Relaxed surfaces of CNb4N4 (I4/m)

Miller indices refer to the conventional cell with roughly a = 6.9 Å, c = 4.3 Å. A slab's termination, or an adsorbate's site, needn't be the most stable one. Unless it was free, the lattice is the bulk crystal's, which may come from another functional.

A (001) slab with NH3 added as an adsorbate (C4H3N17Nb16), relaxed in RPBE with the first 18 atoms held:
40
Lattice="7.0802 0 0 0 7.0802 0 0 0 21.1557" pbc="T T F"
C 0 0 5.933
N 4.268 1.275 6.115
N 1.275 2.812 6.115
N 5.805 4.268 6.115
N 2.812 5.805 6.115
Nb 2.064 0.745 6.263
Nb 6.335 2.064 6.263
Nb 0.745 5.016 6.263
Nb 5.016 6.335 6.263
N 2.186 0.711 8.216
N 6.37 2.186 8.216
N 0.711 4.894 8.216
N 4.894 6.37 8.216
Nb 4.249 1.579 8.281
Nb 1.579 2.831 8.281
C 3.54 3.54 8.27
Nb 5.501 4.249 8.281
Nb 2.831 5.501 8.281
C 0.002 0.007 10.378
Nb 1.982 0.709 10.398
Nb 6.351 1.954 10.36
N 1.332 2.823 10.436
N 5.739 4.247 10.433
Nb 0.706 5.13 10.353
N 2.827 5.706 10.435
Nb 5.115 6.371 10.381
N 4.246 1.339 10.453
Nb 1.388 2.763 12.385
Nb 5.69 4.31 12.376
Nb 2.786 5.523 12.387
N 2.284 0.769 12.535
Nb 4.274 1.612 12.467
N 4.78 6.264 12.496
N 6.387 2.233 12.577
N 0.682 4.855 12.569
C 3.527 3.549 12.748
H 5.097 0.271 14.827
N 4.511 1.109 14.837
H 3.624 0.876 15.286
H 4.976 1.828 15.392
